Relaxed structures: Fm-3m Au(100) on Pm-3m NbO(100)

2 cells of Au(100) on 1 of NbO(100), with [010] along [010]; the film is strained by +2.4% and +2.4% in the plane and −4.4% along its normal. The learned potential PET-MAD placed the film on the substrate, for up to three pairs of terminations. DFT then relaxed up to 6 Å on each side of the interface, with the rest of the substrate held and the rest of the film rigid, and the same atoms of each slab alone.

The interface (Au12Nb9O9), relaxed in r2SCAN+rVV10:
30
Lattice="4.2084 0 0 0 4.2084 0 0 0 35.84" pbc="T T F"
O 2.096 0.006 6.604
O 4.202 2.11 6.605
Nb 2.103 2.116 6.734
Nb 4.204 2.11 8.626
Nb 2.101 4.202 8.627
O 4.204 0.006 8.796
O 2.093 0.007 10.82
O 4.203 2.107 10.821
Nb 2.101 2.11 10.892
Nb 2.104 0.008 12.922
Nb 4.2 2.101 12.921
O 4.208 4.207 12.953
O 0.001 2.113 15.025
Nb 2.106 2.102 15.011
O 2.097 4.207 15.026
O 4.205 0.006 16.741
Nb 0.001 2.103 17.14
Nb 2.106 4.202 17.142
Au 2.128 2.071 19.095
Au 0.046 4.148 19.407
Au 0.041 2.042 21.269
Au 2.152 4.156 21.268
Au 2.152 2.042 23.203
Au 0.05 4.144 23.211
Au 0.052 2.036 25.146
Au 2.157 4.141 25.146
Au 2.156 2.034 27.132
Au 0.051 4.138 27.132
Au 0.053 2.034 29.079
Au 2.158 4.138 29.079

The strained slab of Fm-3m Au(100) alone (Au12), relaxed in r2SCAN+rVV10:
12
Lattice="4.2084 0 0 0 4.2084 0 0 0 23.04" pbc="T T F"
Au 2.218 1.962 6.638
Au 0.114 4.066 6.638
Au 0.114 1.962 8.587
Au 2.218 4.066 8.587
Au 2.218 1.962 10.539
Au 0.114 4.066 10.539
Au 0.114 1.962 12.509
Au 2.218 4.066 12.509
Au 2.217 1.96 14.495
Au 0.113 4.064 14.495
Au 0.115 1.96 16.441
Au 2.219 4.064 16.441
